Relaxed structures from a DFT study of Hf(OiPr)4 adsorbed on amorphous SiO2 with 4.1 Si-CH3 per nm²

They can include metastable forms and reference structures, such as a clean host or a free molecule. Learned potentials proposed many of the starting structures, and made any amorphous part.

A slab (C24H76HfO112Si58), relaxed in r2SCAN+rVV10 with the first 68 atoms held:
271
Lattice="16.9037 0 0 -0.0083 17.1644 0 0 0 35" pbc="T T F"
H 10.616 1.342 5
H 2.16 9.924 5
H 2.668 0.668 5.221
H 15.612 7.37 5.189
H 7.798 8.538 5.236
H 11.116 9.251 5.221
H 7.156 15.953 5.189
H 16.245 17.12 5.236
O 8.445 7.943 5.618
O 16.893 16.526 5.618
O 2.127 1.013 5.933
O 10.575 9.595 5.933
O 16.772 5.327 6.092
O 8.316 13.909 6.092
H 2.018 3.974 6.212
H 10.465 12.556 6.212
Si 10.798 1.415 6.449
Si 15.903 6.655 6.436
Si 2.342 9.997 6.449
Si 7.447 15.237 6.436
O 12.301 2.023 6.744
Si 9.534 8.569 6.654
O 3.845 10.605 6.744
Si 1.078 17.151 6.654
H 5.013 0.811 6.884
H 13.46 9.393 6.884
Si 1.007 4.649 7.027
Si 9.455 13.231 7.027
O 9.667 2.399 7.086
O 14.518 6.223 7.147
O 2.218 8.501 7.092
O 1.211 10.981 7.086
O 6.062 14.805 7.147
O 10.665 17.083 7.092
O 10.306 7.273 7.21
O 1.85 15.855 7.21
O 16.693 7.598 7.481
O 8.237 16.18 7.481
O 14.925 2.126 7.704
O 6.469 10.708 7.704
O 0.374 0.865 7.784
O 1.732 5.891 7.81
O 8.822 9.447 7.784
O 10.179 14.474 7.81
O 10.386 4.781 7.875
O 1.93 13.363 7.875
Si 13.327 1.973 8
O 0.263 3.551 7.951
Si 1.32 7.47 7.968
Si 4.871 10.555 8
O 8.71 12.133 7.951
Si 9.767 16.052 7.968
Si 16.445 2.143 8.301
Si 9.608 3.451 8.312
Si 10.825 6.255 8.346
Si 7.989 10.725 8.301
Si 1.152 12.034 8.312
Si 2.369 14.837 8.346
O 13.062 0.506 8.647
O 4.606 9.089 8.647
O 8.096 3.811 8.835
O 16.543 12.393 8.835
O 12.956 3.131 9.101
O 4.5 11.713 9.101
O 10.351 2.717 9.562
O 1.894 11.3 9.562
O 10.039 6.651 9.685
O 1.583 15.233 9.685
Si 5.168 0.888 8.336
Si 13.617 9.473 8.335
O 6.298 2.013 8.481
O 14.749 10.595 8.475
O 12.414 6.217 8.658
Si 14 6.538 8.664
O 3.957 14.799 8.657
Si 5.543 15.117 8.665
O 14.176 8.103 8.985
O 5.721 16.683 8.985
O 3.831 1.28 9.172
O 12.285 9.871 9.174
O 1.287 7.89 9.527
O 9.736 16.472 9.529
Si 7.008 2.905 9.595
Si 15.457 11.485 9.593
O 14.893 5.789 9.807
O 6.427 14.365 9.813
O 16.472 1.982 9.902
O 8.015 10.566 9.901
Si 13.239 0.084 10.203
Si 4.775 8.667 10.203
O 5.854 3.772 10.34
O 14.307 12.356 10.337
O 6.216 8.012 10.438
O 14.664 16.578 10.449
O 7.918 1.978 10.581
O 2.088 2.541 10.586
O 16.366 10.554 10.577
O 10.535 11.127 10.575
Si 3.272 1.434 10.688
Si 13.147 2.978 10.711
O 3.574 7.732 10.713
Si 11.722 10.025 10.688
Si 4.69 11.557 10.711
O 12.024 16.322 10.712
O 0.108 4.366 10.821
O 8.552 12.95 10.82
Si 9.479 2.347 10.916
Si 0.528 2.785 10.934
Si 1.022 10.92 10.912
Si 8.977 11.37 10.931
Si 15.476 4.887 11.022
Si 2.003 8.063 10.962
Si 7.013 13.46 11.025
Si 10.454 16.654 10.963
O 13.15 1.423 11.091
O 14.602 3.539 11.063
Si 10.1 7.365 11.131
O 4.676 10.003 11.093
O 6.151 12.105 11.063
Si 1.643 15.936 11.136
O 11.225 8.555 11.213
O 2.757 17.134 11.216
O 8.686 8.08 11.358
O 0.219 16.62 11.393
O 10.182 1.013 11.513
O 1.723 9.587 11.512
O 4.432 2.047 11.682
O 12.116 3.671 11.744
O 12.869 10.652 11.688
O 3.671 12.259 11.749
Si 5.205 3.488 11.806
O 9.369 3.668 11.843
Si 7.145 7.87 11.751
Si 13.661 12.084 11.806
O 0.921 12.239 11.841
Si 15.575 16.435 11.776
O 1.473 7.035 12.068
O 9.938 15.629 12.078
O 10.274 6.197 12.247
O 6.899 6.335 12.196
O 1.852 14.762 12.24
O 15.294 14.915 12.251
O 0.331 2.179 12.407
O 4.187 4.589 12.44
O 8.791 10.765 12.405
O 12.685 13.221 12.438
O 15.333 5.49 12.527
O 6.864 14.053 12.534
O 6.498 3.666 12.799
O 14.959 12.228 12.797
O 15.272 0.447 12.868
Si 9.714 4.826 12.929
O 6.831 9.026 12.864
Si 1.278 13.397 12.919
H 10.342 12.814 13.129
H 1.907 4.198 13.178
H 0.251 4.643 13.297
Si 6.906 5.175 13.325
H 8.691 13.272 13.274
Si 15.364 13.721 13.346
Si 12.175 3.585 13.405
Si 3.73 12.147 13.41
Si 16.134 1.708 13.501
Si 7.706 10.276 13.505
Si 1.716 6.573 13.622
Si 10.179 15.167 13.633
H 11.452 1.313 13.745
H 13.206 1.338 13.711
H 3.002 9.87 13.706
H 4.757 9.9 13.722
C 9.653 13.405 13.734
O 15.261 3.046 13.824
C 1.209 4.804 13.756
O 16.886 13.699 13.843
O 10.788 4.219 13.944
Si 14.877 4.64 13.88
O 13.268 4.654 13.914
O 8.416 5.114 13.862
O 6.835 11.608 13.851
O 2.342 12.784 13.942
O 4.825 13.199 13.943
Si 6.435 13.2 13.896
Si 4.226 5.18 14.002
O 3.323 6.528 14.004
C 3.87 10.434 14.05
Si 12.665 13.737 14.031
O 11.784 15.098 14.026
C 12.331 1.877 14.06
O 5.768 5.601 14.389
H 8.3 16.528 14.411
H 16.728 7.897 14.46
H 11.576 11.574 14.52
O 14.236 14.139 14.453
H 9.836 0.215 14.614
H 1.337 8.789 14.575
C 0.881 7.806 14.714
H 9.644 12.992 14.74
C 9.341 16.407 14.715
H 0.783 0.358 14.813
H 3.082 3.121 14.842
H 1.194 4.428 14.777
H 9.207 8.823 14.777
C 0.038 1.123 15.038
C 8.552 9.664 15.016
H 16.137 10.583 15.016
H 3.849 10.461 15.143
C 12.171 12.295 15.08
H 12.342 1.911 15.153
C 3.788 3.856 15.223
H 1.58 15.51 15.286
C 15.387 5.455 15.448
H 13.093 11.802 15.4
H 4.71 3.334 15.491
H 14.957 6.458 15.481
H 9.159 10.447 15.475
C 6.952 14.03 15.453
H 6.527 15.037 15.475
H 0.532 1.938 15.571
H 16.453 5.532 15.63
H 8.018 14.104 15.632
H 16.205 0.667 15.703
H 0.964 7.55 15.772
H 7.826 9.319 15.755
H 9.366 16.131 15.77
C 16.04 10.96 16.046
H 1.064 11.927 15.984
O 15.31 12.165 15.981
H 11.63 12.593 15.977
H 3.379 4.281 16.142
H 14.938 4.885 16.264
H 6.501 13.471 16.276
H 1.881 14.119 16.323
C 1.785 15.207 16.313
H 12.034 16.223 16.286
H 14.277 9.775 16.452
H 1.107 10.285 16.649
C 0.527 11.211 16.607
H 2.738 15.643 16.62
O 16.329 15.162 16.77
H 15.798 8.983 16.899
C 15.271 9.94 16.872
Hf 14.918 13.85 16.911
O 13.098 14.598 16.893
C 0.668 15.647 17.242
C 12.314 15.721 17.223
H 0.612 16.744 17.235
H 10.503 14.547 17.292
H 14.014 17.011 17.547
H 0.447 11.613 17.622
H 15.158 10.304 17.896
C 11.046 15.255 17.923
H 10.387 16.096 18.147
C 13.11 16.698 18.075
H 12.53 0.425 18.308
O 15.079 13.257 18.723
H 0.997 14.099 18.707
C 0.915 15.188 18.67
H 11.298 14.751 18.858
H 13.407 16.225 19.015
H 1.841 15.62 19.055
H 0.09 15.487 19.319
H 14.17 11.824 19.847
H 16.635 11.567 20.024
C 14.805 12.712 19.988
H 13.123 14.02 20.325
C 16.102 12.281 20.653
H 16.746 13.147 20.815
C 14.044 13.724 20.829
H 14.657 14.616 20.982
H 15.903 11.81 21.618
H 13.789 13.307 21.805

A slab (C24H76HfO112Si58), relaxed in r2SCAN+rVV10 with the first 68 atoms held:
271
Lattice="16.9037 0 0 -0.0083 17.1644 0 0 0 35" pbc="T T F"
H 10.616 1.342 5
H 2.16 9.924 5
H 2.668 0.668 5.221
H 15.612 7.37 5.189
H 7.798 8.538 5.236
H 11.116 9.251 5.221
H 7.156 15.953 5.189
H 16.245 17.12 5.236
O 8.445 7.943 5.618
O 16.893 16.526 5.618
O 2.127 1.013 5.933
O 10.575 9.595 5.933
O 16.772 5.327 6.092
O 8.316 13.909 6.092
H 2.018 3.974 6.212
H 10.465 12.556 6.212
Si 10.798 1.415 6.449
Si 15.903 6.655 6.436
Si 2.342 9.997 6.449
Si 7.447 15.237 6.436
O 12.301 2.023 6.744
Si 9.534 8.569 6.654
O 3.845 10.605 6.744
Si 1.078 17.151 6.654
H 5.013 0.811 6.884
H 13.46 9.393 6.884
Si 1.007 4.649 7.027
Si 9.455 13.231 7.027
O 9.667 2.399 7.086
O 14.518 6.223 7.147
O 2.218 8.501 7.092
O 1.211 10.981 7.086
O 6.062 14.805 7.147
O 10.665 17.083 7.092
O 10.306 7.273 7.21
O 1.85 15.855 7.21
O 16.693 7.598 7.481
O 8.237 16.18 7.481
O 14.925 2.126 7.704
O 6.469 10.708 7.704
O 0.374 0.865 7.784
O 1.732 5.891 7.81
O 8.822 9.447 7.784
O 10.179 14.474 7.81
O 10.386 4.781 7.875
O 1.93 13.363 7.875
Si 13.327 1.973 8
O 0.263 3.551 7.951
Si 1.32 7.47 7.968
Si 4.871 10.555 8
O 8.71 12.133 7.951
Si 9.767 16.052 7.968
Si 16.445 2.143 8.301
Si 9.608 3.451 8.312
Si 10.825 6.255 8.346
Si 7.989 10.725 8.301
Si 1.152 12.034 8.312
Si 2.369 14.837 8.346
O 13.062 0.506 8.647
O 4.606 9.089 8.647
O 8.096 3.811 8.835
O 16.543 12.393 8.835
O 12.956 3.131 9.101
O 4.5 11.713 9.101
O 10.351 2.717 9.562
O 1.894 11.3 9.562
O 10.039 6.651 9.685
O 1.583 15.233 9.685
Si 13.626 9.473 8.331
Si 5.12 0.926 8.353
O 6.238 2.063 8.515
O 14.769 10.584 8.472
O 12.409 6.224 8.649
Si 13.993 6.537 8.665
O 3.959 14.795 8.659
Si 5.542 15.138 8.664
O 14.177 8.102 8.984
O 5.678 16.711 8.982
O 3.791 1.338 9.209
O 12.297 9.887 9.166
O 1.302 7.929 9.51
O 9.73 16.445 9.53
Si 7.001 2.931 9.616
Si 15.461 11.482 9.592
O 14.839 5.787 9.838
O 6.452 14.406 9.811
O 16.457 1.992 9.903
O 8.017 10.56 9.904
Si 13.172 0.185 10.243
Si 4.828 8.642 10.21
O 14.297 12.348 10.324
O 5.92 3.822 10.422
O 6.237 7.917 10.518
O 14.628 16.754 10.498
O 7.901 1.969 10.58
O 16.37 10.564 10.589
O 10.542 11.103 10.59
Si 3.256 1.477 10.744
O 2.019 2.535 10.74
Si 13.041 3.078 10.708
O 3.583 7.757 10.724
Si 11.744 10.015 10.685
Si 4.707 11.548 10.707
O 12.021 16.329 10.727
O 8.565 12.944 10.816
Si 9.468 2.275 10.891
O 0.025 4.379 10.855
Si 2.01 8.095 10.947
Si 1.027 10.939 10.918
Si 8.983 11.361 10.934
Si 0.44 2.795 10.994
Si 7.034 13.484 11.016
Si 10.441 16.599 10.967
O 12.912 1.529 11.127
O 14.527 3.523 11.096
Si 15.389 4.879 11.064
Si 10.187 7.324 11.142
O 4.778 9.994 11.083
O 6.146 12.148 11.055
Si 1.625 15.968 11.13
O 11.291 8.532 11.203
O 2.758 17.151 11.228
O 12.022 4.082 11.437
O 8.782 8.033 11.449
O 0.206 16.682 11.393
O 10.131 0.943 11.514
O 1.743 9.614 11.518
O 4.436 2.11 11.708
O 12.894 10.63 11.688
O 3.654 12.206 11.74
O 9.481 3.595 11.832
Si 7.225 7.801 11.811
Si 13.661 12.075 11.797
O 0.912 12.267 11.835
Si 15.558 16.491 11.784
Si 5.234 3.55 11.873
O 1.403 7.062 12.005
O 9.931 15.543 12.055
O 10.525 6.107 12.18
O 1.823 14.794 12.237
O 15.311 14.934 12.161
Si 10.73 4.496 12.33
O 7.135 6.273 12.316
O 4.171 4.67 12.384
O 8.792 10.763 12.412
O 12.639 13.169 12.435
O 0.092 2.253 12.467
O 6.9 14.062 12.534
O 15.195 5.477 12.575
O 14.959 12.264 12.781
O 15.19 0.412 12.944
O 6.469 3.726 12.948
H 1.848 4.278 12.942
O 6.872 8.99 12.883
Si 1.265 13.425 12.917
H 10.361 12.757 13.227
H 0.175 4.561 13.301
H 8.706 13.197 13.337
Si 15.355 13.779 13.298
Si 3.713 12.144 13.401
Si 15.874 1.783 13.543
Si 6.926 5.217 13.535
Si 7.705 10.269 13.508
C 1.171 4.786 13.632
Si 1.59 6.579 13.557
Si 10.172 15.135 13.624
H 4.723 9.894 13.693
O 14.842 3.045 13.782
H 2.971 9.88 13.802
O 6.823 11.602 13.838
C 9.662 13.37 13.797
O 16.865 13.732 13.837
O 10.922 4.023 13.861
Si 4.148 5.274 13.936
O 2.334 12.807 13.932
O 4.822 13.204 13.893
Si 6.431 13.198 13.874
Si 14.735 4.679 13.951
O 3.182 6.578 13.97
H 11.162 7.87 14.026
Si 12.689 13.753 13.997
O 11.776 15.09 14.015
C 3.865 10.443 14.073
O 13.199 5.143 14.22
O 5.63 5.801 14.327
H 12.86 7.511 14.341
H 16.556 7.883 14.325
O 14.227 14.186 14.379
H 8.322 16.552 14.417
H 9.886 0.215 14.496
O 8.199 5.18 14.488
H 1.161 8.767 14.53
H 1.324 4.357 14.618
C 0.695 7.784 14.634
H 3.195 3.083 14.667
C 9.374 16.424 14.675
C 11.946 7.907 14.782
H 9.174 8.827 14.825
H 11.55 11.691 14.837
H 9.646 13.009 14.824
H 0.514 0.585 15.018
Si 11.901 4.576 15.021
H 12.112 8.954 15.046
C 8.528 9.68 15.045
C 16.669 1.369 15.15
C 3.75 3.902 15.127
H 3.924 10.486 15.164
C 12.274 12.411 15.211
H 13.2 11.879 15.442
C 6.924 14.035 15.437
H 7.938 1.923 15.48
H 4.698 3.508 15.502
C 15.582 5.203 15.51
H 9.135 10.459 15.513
H 6.469 15.028 15.453
H 0.258 2.24 15.587
H 16.623 4.929 15.622
H 15.495 6.282 15.646
H 7.988 14.144 15.614
H 13.101 2.586 15.742
O 11.018 5.809 15.713
H 0.728 7.509 15.69
H 9.447 16.2 15.741
H 7.783 9.344 15.769
H 15.928 1.004 15.864
H 3.182 4.254 15.991
C 11.523 7.154 16.027
H 11.896 12.826 16.148
C 12.427 3.295 16.228
H 15.026 4.727 16.323
H 6.49 13.468 16.264
Hf 8.659 5.208 16.437
H 10.652 7.648 16.453
C 7.812 1.791 16.557
H 11.573 2.762 16.634
H 7.576 0.742 16.747
H 13.487 6.54 16.686
H 4.528 6.218 16.832
H 6.974 2.407 16.889
H 9.9 1.541 16.965
O 9.448 3.525 16.959
H 12.958 3.754 17.066
O 6.883 4.928 17.139
C 12.608 7.055 17.078
H 5.835 7.346 17.191
C 9.079 2.197 17.294
H 12.918 8.055 17.387
O 8.995 6.779 17.543
C 5.195 6.571 17.619
H 4.559 3.876 17.938
H 12.247 6.519 17.957
C 6.04 5.428 18.157
H 8.129 9.161 18.272
H 4.594 7.014 18.416
H 10.302 7.998 18.524
C 5.193 4.299 18.72
C 9.366 7.451 18.72
C 8.935 2.084 18.802
H 6.675 5.821 18.966
H 8.689 1.062 19.095
H 8.135 2.746 19.143
H 5.824 3.503 19.115
C 8.301 8.469 19.098
H 9.861 2.377 19.298
H 7.359 7.966 19.326
H 4.553 4.663 19.526
H 10.376 5.718 19.526
C 9.626 6.449 19.835
H 8.61 9.044 19.973
H 8.706 5.91 20.077
H 9.98 6.949 20.739

The free adsorbate (C12H28HfO4), relaxed in r2SCAN+rVV10:
45
C12H28HfO4
Hf 0.424 0.072 -0.423
C -0.543 -0.375 3.327
C 0.823 0.052 2.813
C 1.869 -1.034 3.006
O 0.731 0.385 1.45
H -0.509 -0.597 4.395
H -0.874 -1.272 2.797
H -1.276 0.415 3.161
H 1.141 0.954 3.354
H 1.569 -1.937 2.467
H 1.986 -1.283 4.063
H 2.834 -0.706 2.618
C 0.491 -4.018 0.16
C 0.099 -3.149 -1.024
C -1.389 -3.229 -1.322
O 0.463 -1.817 -0.767
H 1.558 -3.922 0.366
H 0.267 -5.068 -0.036
H -0.062 -3.706 1.05
H 0.658 -3.484 -1.908
H -1.646 -2.575 -2.157
H -1.961 -2.908 -0.447
H -1.684 -4.249 -1.575
C 1.587 2.606 -3.188
C 2.5 1.928 -2.179
C 3.116 2.923 -1.209
O 1.78 0.956 -1.466
H 0.773 3.118 -2.668
H 1.151 1.869 -3.864
H 2.136 3.34 -3.782
H 3.307 1.414 -2.72
H 2.328 3.451 -0.667
H 3.745 2.405 -0.483
H 3.726 3.658 -1.737
C -2.405 2.596 0.225
C -2.564 1.371 -0.661
C -3.526 0.356 -0.066
O -1.31 0.768 -0.866
H -1.707 3.304 -0.224
H -2.013 2.297 1.2
H -3.362 3.1 0.374
H -2.943 1.687 -1.643
H -3.603 -0.519 -0.712
H -4.521 0.787 0.059
H -3.163 0.032 0.913
